Relaxed structures: P21/m TaSe3(10-1) on Im-3m W(110)

2 cells of TaSe3(10-1) on 12 of W(110), with [010] along [3-31]; the film is strained by +2.0% and −3.3% in the plane and +0.6% along its normal. The learned potential PET-MAD placed the film on the substrate, for up to three pairs of terminations. DFT then relaxed up to 6 Å on each side of the interface, with the rest of the substrate held and the rest of the film rigid, and the same atoms of each slab alone.

The interface (48 Se, 16 Ta and 72 W atoms), relaxed in r2SCAN+rVV10:
136
Lattice="-4.5594 5.1584 0 -7.295 -10.3168 0 0 0 43.2" pbc="T T F"
W -6.382 -9.024 7.551
W -10.03 -6.445 7.551
W -7.294 -6.445 7.551
W -4.559 -6.445 7.551
W -8.206 -3.866 7.551
W -5.47 -3.866 7.551
W -2.735 -3.866 7.551
W -6.382 -1.287 7.551
W -3.647 -1.287 7.551
W -0.911 -1.287 7.551
W -4.559 1.292 7.551
W -1.823 1.292 7.551
W -7.294 -10.315 9.702
W -8.206 -7.736 9.702
W -5.47 -7.736 9.702
W -9.118 -5.157 9.702
W -6.382 -5.157 9.702
W -3.646 -5.157 9.702
W -7.294 -2.578 9.702
W -4.558 -2.578 9.702
W -1.822 -2.578 9.702
W -5.47 0.001 9.702
W -2.734 0.001 9.702
W -3.646 2.581 9.702
W -6.383 -9.027 11.93
W -10.031 -6.448 11.93
W -7.295 -6.448 11.93
W -4.559 -6.448 11.93
W -8.207 -3.869 11.93
W -5.471 -3.869 11.93
W -2.736 -3.869 11.93
W -6.383 -1.29 11.93
W -3.647 -1.29 11.93
W -0.912 -1.29 11.93
W -4.559 1.29 11.93
W -1.824 1.29 11.93
W -7.295 -2.58 14.145
W -8.195 -0.004 14.148
W -8.214 -7.738 14.181
W -5.481 -7.741 14.155
W -9.125 -5.164 14.174
W -6.395 -5.154 14.154
W -4.557 -2.57 14.164
W -1.823 -2.575 14.175
W -5.463 0.005 14.175
W -2.739 0.01 14.181
W -3.645 2.578 14.175
W -4.555 5.15 14.178
W -4.569 -6.445 16.296
W -5.457 -3.868 16.343
W -6.392 -9.011 16.412
W -7.305 -6.446 16.423
W -8.202 -3.868 16.393
W -2.75 -3.866 16.387
W -6.366 -1.304 16.404
W -0.914 -1.286 16.391
W -4.555 1.284 16.45
W -1.815 1.286 16.437
W -10.019 -6.46 16.457
W -3.646 -1.299 16.456
W -7.266 -2.59 18.509
W -9.949 -2.525 18.515
W -8.264 -0.086 18.478
W -9.152 -5.099 18.615
W -6.365 -5.137 18.555
W -5.547 0.04 18.612
W -6.301 2.617 18.626
W -3.632 2.56 18.648
W -4.568 5.057 18.626
W -4.554 -2.607 18.681
W -2.744 0.018 18.654
W -8.161 -7.781 18.767
Se -2.905 -3.989 20.412
Se -7.715 -5.895 20.524
Se -10.689 -3.88 20.451
Se -4.291 -0.864 20.569
Se -2.28 1.71 20.854
Se -5.193 3.644 20.873
Se -8.101 -3.12 22.456
Ta -2.289 -0.185 22.592
Se -5.4 -5.396 22.79
Ta -3.917 2.089 22.769
Se -3.963 -2.118 23.212
Se -6.062 0.556 23.171
Ta -7.455 -4.855 24.149
Se -7.282 -9.126 24.193
Se -9.537 -6.577 24.214
Ta -9.768 -2.308 24.175
Se -5.498 3.385 24.512
Se -3.213 0.724 24.773
Ta -3.015 -3.563 25.11
Ta -5.342 -0.984 25.131
Se -7.936 -0.9 25.632
Se -5.679 -3.475 25.666
Se -6.684 -6.446 26.025
Se -8.915 -3.847 26.025
Ta -8.739 -8.152 26.296
Ta -11.019 -5.573 26.296
Se -3.534 -1.744 26.835
Se -5.813 0.835 26.835
Se -1.487 -0.141 27.558
Se -3.766 2.439 27.558
Se -6.876 -8.812 27.996
Se -9.155 -6.233 27.996
Se -5.586 -5.647 29.239
Se -7.865 -3.068 29.239
Se -3.691 -4.007 29.676
Se -5.971 -1.428 29.676
Se -3.909 0.17 30.408
Se -6.189 2.75 30.408
Ta -6.005 -3.732 30.945
Ta -8.285 -1.152 30.945
Se -5.834 -8.032 31.353
Se -8.113 -5.453 31.353
Se -1.816 1.88 31.405
Se -4.096 4.459 31.405
Ta -2.089 -0.585 32.184
Ta -4.369 1.994 32.184
Se -4.285 -2.346 32.568
Se -6.564 0.233 32.568
Se -5.233 -5.342 32.883
Se -7.512 -2.763 32.883
Ta -7.431 -7.111 33.267
Ta -9.711 -4.532 33.267
Se -7.712 -9.575 34.026
Se -9.992 -6.996 34.026
Se -3.686 0.344 34.11
Se -5.966 2.923 34.11
Ta -3.516 -3.962 34.502
Ta -5.796 -1.383 34.502
Se -5.625 -7.868 35.043
Se -7.904 -5.289 35.043
Se -5.852 -3.68 35.781
Se -8.131 -1.101 35.781
Se -3.931 -2.073 36.225
Se -6.211 0.507 36.225

The strained slab of P21/m TaSe3(10-1) alone (48 Se and 16 Ta atoms), relaxed in r2SCAN+rVV10:
64
Lattice="-4.5594 5.1584 0 -7.295 -10.3168 0 0 0 28.8" pbc="T T F"
Se -3.871 -0.366 6.807
Se -6.149 2.214 6.806
Se -1.916 1.284 7.261
Se -4.197 3.862 7.26
Se -7.189 -7.45 7.974
Se -9.469 -4.871 7.976
Ta -1.986 -1.035 8.493
Ta -4.266 1.544 8.493
Se -4.099 -2.76 8.898
Se -6.379 -0.181 8.898
Se -5.104 -5.733 9.015
Se -7.384 -3.154 9.016
Ta -7.66 -5.622 9.766
Ta -9.94 -3.043 9.766
Se -7.573 -9.962 10.143
Se -9.853 -7.382 10.143
Se -3.486 -0.064 10.439
Se -5.766 2.515 10.439
Ta -3.398 -4.407 10.827
Ta -5.677 -1.828 10.827
Se -5.946 -4.29 11.624
Se -8.226 -1.711 11.625
Se -6.966 -7.272 11.682
Se -9.245 -4.693 11.682
Ta -1.772 1.33 12.08
Ta -4.051 3.909 12.08
Se -3.861 -2.579 12.618
Se -6.141 0 12.618
Se -1.814 -0.976 13.342
Se -4.094 1.603 13.342
Se -7.203 -9.647 13.779
Se -9.483 -7.068 13.779
Se -5.913 -6.482 15.022
Se -8.193 -3.903 15.022
Se -4.019 -4.842 15.459
Se -6.298 -2.263 15.459
Se -4.237 -0.665 16.191
Se -6.516 1.915 16.191
Ta -6.332 -4.567 16.728
Ta -8.612 -1.987 16.728
Se -8.441 -6.288 17.136
Se -10.72 -3.709 17.136
Se -2.143 1.045 17.189
Se -4.423 3.624 17.189
Ta -2.417 -1.42 17.968
Ta -4.696 1.159 17.968
Se -4.612 -3.181 18.351
Se -6.892 -0.602 18.351
Se -5.56 -6.177 18.667
Se -7.84 -3.598 18.667
Ta -7.758 -7.946 19.051
Ta -10.038 -5.367 19.051
Se -0.745 -0.093 19.81
Se -3.025 2.486 19.81
Se -4.013 -0.491 19.893
Se -6.293 2.088 19.893
Ta -3.844 -4.797 20.286
Ta -6.123 -2.218 20.286
Se -8.232 -6.124 20.826
Se -10.511 -3.545 20.826
Se -6.179 -4.515 21.564
Se -8.459 -1.936 21.564
Se -4.258 -2.908 22.008
Se -6.538 -0.329 22.008
